Relaxed surfaces of MnZn3S4 (I-42m)

Miller indices refer to the conventional cell with roughly a = 5.4 Å, c = 10.8 Å. A slab's termination, or an adsorbate's site, needn't be the most stable one. Unless it was free, the lattice is the bulk crystal's, which may come from another functional.

A (110) slab (6 Mn, 24 S and 18 Zn atoms), relaxed in r2SCAN+rVV10 with the first 16 atoms held:
48
Lattice="6.6332 0 0 2.2222 12.5117 0 0 0 23.9034" pbc="T T F"
Zn 3.317 0 11.015
S 5.508 0.797 10.972
Zn 5.53 3.128 11.015
Zn 1.111 6.256 11.015
S 3.302 7.052 10.972
Zn 3.325 9.384 11.015
S 1.088 3.924 11.058
S 5.516 10.18 11.058
Mn 0 0 12.931
S 2.257 0.803 12.931
Zn 2.214 3.128 12.931
S 4.421 3.86 12.931
Mn 4.428 6.256 12.931
S 6.685 7.059 12.931
Zn 6.642 9.384 12.931
S 2.216 10.116 12.931
S 1.124 3.901 7.007
S 5.552 10.156 7.007
S 5.569 0.754 7.089
S 3.364 7.01 7.089
Zn 5.825 2.93 7.624
Zn 1.397 6.046 7.623
Zn 3.619 9.186 7.624
Zn 5.824 12.302 7.623
Zn 6.605 0.022 9.02
Mn 2.171 3.16 9.019
Zn 4.399 6.278 9.02
Mn 6.599 9.416 9.019
S 2.185 0.761 9.12
S 4.438 3.944 9.12
S 6.613 7.017 9.12
S 2.232 10.2 9.12
S 1.065 3.939 14.79
S 5.493 10.195 14.79
Zn 3.29 0.019 14.91
S 5.498 0.802 14.889
Zn 5.501 3.145 14.91
Zn 7.718 6.275 14.91
S 3.292 7.058 14.889
Zn 3.296 9.401 14.91
Zn 4.731 6.038 16.324
Zn 2.526 12.294 16.324
Mn 2.465 2.946 16.41
Mn 6.892 9.202 16.41
S 2.282 0.676 16.88
S 4.545 3.876 16.88
S 6.709 6.931 16.88
S 2.339 10.132 16.88

A (102) slab (12 Mn, 48 S and 36 Zn atoms), relaxed in r2SCAN+rVV10:
96
Lattice="10.8389 0 0 5.4194 15.3212 0 0 0 23.9345" pbc="T T F"
S 3.996 7.649 6.995
S 9.415 7.649 6.995
S 4.127 11.434 7.034
S 9.546 11.434 7.034
S 4.093 0.075 7.057
S 9.512 0.075 7.057
S 4.082 3.852 7.079
S 9.501 3.852 7.079
Mn 8.4 13.404 7.535
Mn 13.82 13.404 7.535
Zn 3.012 1.958 7.647
Zn 8.432 1.958 7.647
Zn 3.007 5.741 7.64
Zn 8.426 5.741 7.64
Zn 8.434 9.57 7.626
Zn 13.854 9.57 7.626
Zn 5.33 0.004 8.999
Zn 10.75 0.004 8.999
Zn 5.35 3.84 9.007
Zn 10.77 3.84 9.007
Mn 5.329 7.666 8.968
Mn 10.748 7.666 8.968
Zn 5.33 11.505 9.001
Zn 10.749 11.505 9.001
S 1.255 1.918 9.096
S 6.674 1.918 9.096
S 6.724 5.721 9.143
S 12.144 5.721 9.143
S 6.715 9.618 9.123
S 12.135 9.618 9.123
S 6.664 13.418 9.141
S 12.083 13.418 9.141
S 9.378 11.496 10.93
S 14.798 11.496 10.93
S 4.03 3.878 10.979
S 9.449 3.878 10.979
S 3.978 7.674 10.993
S 9.398 7.674 10.993
Zn 8.05 13.419 11.041
Zn 13.469 13.419 11.041
S 9.45 15.292 10.976
S 14.87 15.292 10.976
Mn 2.637 1.924 11.068
Mn 8.056 1.924 11.068
Zn 2.641 5.757 11.074
Zn 8.061 5.757 11.074
Zn 8.05 9.579 11.051
Zn 13.47 9.579 11.051
Zn 5.34 0.006 12.892
Zn 10.759 0.006 12.892
Zn 5.341 3.845 12.883
Zn 10.76 3.845 12.883
S 6.688 5.751 12.942
S 12.108 5.751 12.942
Zn 5.351 7.668 12.861
Zn 10.77 7.668 12.861
Mn 5.347 11.503 12.867
Mn 10.767 11.503 12.867
S 1.25 1.929 13.004
S 6.669 1.929 13.004
S 6.739 9.548 12.956
S 12.159 9.548 12.956
S 6.741 13.455 12.957
S 12.16 13.455 12.957
S 3.953 0.007 14.79
S 9.372 0.007 14.79
S 4.006 3.808 14.812
S 9.426 3.808 14.812
S 4.014 7.704 14.793
S 9.434 7.704 14.793
S 9.384 11.506 14.838
S 14.804 11.506 14.838
Zn 2.621 1.921 14.934
Zn 8.041 1.921 14.934
Zn 8.06 9.585 14.928
Zn 13.479 9.585 14.928
Zn 8.04 13.42 14.934
Zn 13.46 13.42 14.934
Mn 2.618 5.761 14.969
Mn 8.038 5.761 14.969
Zn 5.725 3.857 16.309
Zn 11.144 3.857 16.309
Zn 5.717 7.685 16.295
Zn 11.136 7.685 16.295
Zn 5.722 11.468 16.287
Zn 11.141 11.468 16.287
Mn 0.274 0.027 16.392
Mn 5.694 0.027 16.392
S 1.419 1.994 16.902
S 6.838 1.994 16.902
S 6.706 5.777 16.941
S 12.125 5.777 16.941
S 6.791 9.575 16.856
S 12.211 9.575 16.856
S 6.801 13.353 16.875
S 12.221 13.353 16.875
